Relaxed structures from a DFT study of these cases:
- Mo in place of one Co atom 0.2 Å below the Al/Co-terminated CoAl(110) surface
- Mo in place of one Co atom 2.1 Å below the Al/Co-terminated CoAl(110) surface
- Mo in place of one Co atom 4.1 Å below the Al/Co-terminated CoAl(110) surface

They can include metastable forms, forms that only their symmetry keeps from distorting, and reference structures, such as a clean host or a free molecule. Many lattices were held, and may come from another functional. Learned potentials proposed many of the starting structures, and made any amorphous part.

A slab (36 Al, 35 Co and 1 Mo atoms), relaxed in rev-vdW-DF2 with the first 24 atoms held:
72
Lattice="8.509 0 0 -2.8363 8.0223 0 0 0 23.5" pbc="T T F"
Al 0 0 5.5
Co 6.145 0.669 5.5
Al 3.782 1.337 5.5
Co 1.418 2.006 5.5
Al -0.945 2.674 5.5
Co 5.2 3.343 5.5
Al 2.836 4.011 5.5
Co 0.473 4.68 5.5
Al -1.891 5.348 5.5
Co 4.255 6.017 5.5
Al 1.891 6.685 5.5
Co -0.473 7.354 5.5
Co 4.255 0 7.506
Al 1.891 0.669 7.506
Co -0.473 1.337 7.506
Al 5.673 2.006 7.506
Co 3.309 2.674 7.506
Al 0.945 3.343 7.506
Co -1.418 4.011 7.506
Al 4.727 4.68 7.506
Co 2.364 5.348 7.506
Al 0 6.017 7.506
Co -2.364 6.685 7.506
Al 3.782 7.354 7.506
Al 0 0 9.505
Co 6.145 0.669 9.513
Al 3.781 1.339 9.504
Co 1.42 2.007 9.514
Al -0.944 2.672 9.502
Co 5.2 3.343 9.512
Al 2.836 4.011 9.506
Co 0.473 4.679 9.512
Al -1.892 5.351 9.502
Co 4.253 6.016 9.514
Al 1.891 6.684 9.504
Co -0.472 7.354 9.513
Co 4.254 0 11.5
Al 1.888 0.669 11.526
Co -0.47 1.336 11.508
Al 5.672 2.009 11.528
Co 3.309 2.676 11.511
Al 0.946 3.346 11.532
Co -1.418 4.011 11.489
Al 4.727 4.677 11.532
Co 2.363 5.347 11.511
Al 0 6.013 11.528
Co 6.143 6.686 11.508
Al 3.785 7.354 11.526
Al 0 0 13.549
Co 6.16 0.668 13.509
Al 3.785 1.332 13.505
Co 1.418 1.998 13.52
Al -0.947 2.686 13.499
Co 5.21 3.346 13.529
Al 2.836 4.011 13.533
Co 0.462 4.677 13.529
Al 6.619 5.337 13.499
Co 4.254 6.024 13.52
Al 1.887 6.691 13.505
Co -0.488 7.354 13.509
Co 4.254 0 15.414
Co -0.493 1.438 15.446
Co 3.325 2.62 15.431
Co 2.347 5.403 15.431
Co 6.165 6.585 15.446
Al 1.857 0.646 15.656
Al 5.607 1.909 15.695
Al 1.087 3.342 15.688
Mo -1.419 4.011 15.729
Al 4.585 4.682 15.688
Al 0.064 6.114 15.694
Al 3.815 7.377 15.656

A slab (36 Al, 35 Co and 1 Mo atoms), relaxed in rev-vdW-DF2 with the first 24 atoms held:
72
Lattice="8.509 0 0 -2.8363 8.0223 0 0 0 23.5" pbc="T T F"
Al 0 0 5.5
Co 6.145 0.669 5.5
Al 3.782 1.337 5.5
Co 1.418 2.006 5.5
Al -0.945 2.674 5.5
Co 5.2 3.343 5.5
Al 2.836 4.011 5.5
Co 0.473 4.68 5.5
Al -1.891 5.348 5.5
Co 4.255 6.017 5.5
Al 1.891 6.685 5.5
Co -0.473 7.354 5.5
Co 4.255 0 7.506
Al 1.891 0.669 7.506
Co -0.473 1.337 7.506
Al 5.673 2.006 7.506
Co 3.309 2.674 7.506
Al 0.945 3.343 7.506
Co -1.418 4.011 7.506
Al 4.727 4.68 7.506
Co 2.364 5.348 7.506
Al 0 6.017 7.506
Co -2.364 6.685 7.506
Al 3.782 7.354 7.506
Co 6.146 0.666 9.52
Al 3.785 1.338 9.492
Co 1.418 2.006 9.506
Al 7.56 2.673 9.492
Co 5.2 3.346 9.521
Al 2.838 4.015 9.507
Co 0.472 4.68 9.509
Al 6.615 5.35 9.508
Co 4.255 6.017 9.525
Al 1.894 6.683 9.508
Co -0.472 7.354 9.509
Al 5.671 8.018 9.507
Co 4.246 0.013 11.493
Al 1.891 0.672 11.509
Co 8.029 1.349 11.489
Al 5.673 2.006 11.544
Co 3.317 2.662 11.489
Al 0.945 3.34 11.509
Co -1.41 3.999 11.493
Co 2.366 5.349 11.524
Al 0 6.017 11.513
Co 6.143 6.685 11.524
Al 4.728 4.687 11.555
Al 3.781 7.347 11.555
Al 0.036 0.104 13.487
Co 6.142 0.649 13.537
Al 3.788 1.342 13.532
Co 1.418 2.006 13.501
Al 7.557 2.669 13.532
Co 5.203 3.362 13.537
Al 2.799 3.907 13.487
Co 0.505 4.665 13.52
Al -1.776 5.298 13.493
Al 1.776 6.735 13.493
Co -0.506 7.369 13.52
Mo 4.254 6.017 13.966
Co 2.474 5.383 15.406
Co 6.035 6.651 15.407
Co 4.236 0.005 15.471
Co 8.028 1.332 15.467
Co 3.317 2.68 15.467
Co -1.399 4.006 15.471
Al 1.886 0.688 15.65
Al 0.951 3.324 15.65
Al 0 6.017 15.625
Al 5.672 2.006 15.683
Al 4.805 4.503 16.074
Al 3.705 7.531 16.074

A slab (36 Al, 35 Co and 1 Mo atoms), relaxed in rev-vdW-DF2 with the first 24 atoms held:
72
Lattice="8.509 0 0 -2.8363 8.0223 0 0 0 23.5" pbc="T T F"
Al 0 0 5.5
Co 6.145 0.669 5.5
Al 3.782 1.337 5.5
Co 1.418 2.006 5.5
Al -0.945 2.674 5.5
Co 5.2 3.343 5.5
Al 2.836 4.011 5.5
Co 0.473 4.68 5.5
Al -1.891 5.348 5.5
Co 4.255 6.017 5.5
Al 1.891 6.685 5.5
Co -0.473 7.354 5.5
Co 4.255 0 7.506
Al 1.891 0.669 7.506
Co -0.473 1.337 7.506
Al 5.673 2.006 7.506
Co 3.309 2.674 7.506
Al 0.945 3.343 7.506
Co -1.418 4.011 7.506
Al 4.727 4.68 7.506
Co 2.364 5.348 7.506
Al 0 6.017 7.506
Co -2.364 6.685 7.506
Al 3.782 7.354 7.506
Al 0 0 9.512
Co 6.163 0.675 9.508
Al 3.77 1.367 9.475
Co 1.405 2.015 9.516
Al 7.561 2.673 9.513
Co 5.204 3.358 9.515
Al 2.836 4.011 9.53
Co 0.468 4.664 9.515
Al -1.889 5.349 9.513
Co 4.268 6.007 9.516
Al 1.903 6.655 9.475
Co -0.491 7.347 9.508
Co -0.475 1.349 11.542
Co 3.303 2.687 11.544
Co -1.418 4.011 11.538
Co 2.37 5.335 11.544
Co 6.148 6.673 11.542
Mo 4.254 0 11.58
Al 1.819 0.691 11.553
Al 5.707 2.067 11.553
Al 0.952 3.346 11.555
Al 4.72 4.676 11.555
Al -0.034 5.954 11.553
Al 3.854 7.331 11.553
Al 0 0 13.583
Co 6.158 0.672 13.562
Co 1.401 2.016 13.566
Al 7.559 2.672 13.58
Co 5.203 3.36 13.564
Al 2.836 4.011 13.575
Co 0.469 4.662 13.564
Al -1.887 5.35 13.58
Co 4.271 6.006 13.565
Co -0.485 7.35 13.562
Al 3.765 1.381 13.668
Al 1.907 6.641 13.667
Co -0.469 1.336 15.508
Co 3.295 2.707 15.539
Co -1.418 4.011 15.499
Co 2.377 5.314 15.539
Co 6.142 6.686 15.508
Co 4.254 0 15.553
Al 1.891 0.666 15.7
Al 5.676 2.006 15.702
Al 0.931 3.342 15.715
Al 4.742 4.68 15.714
Al -0.003 6.015 15.702
Al 3.781 7.356 15.699
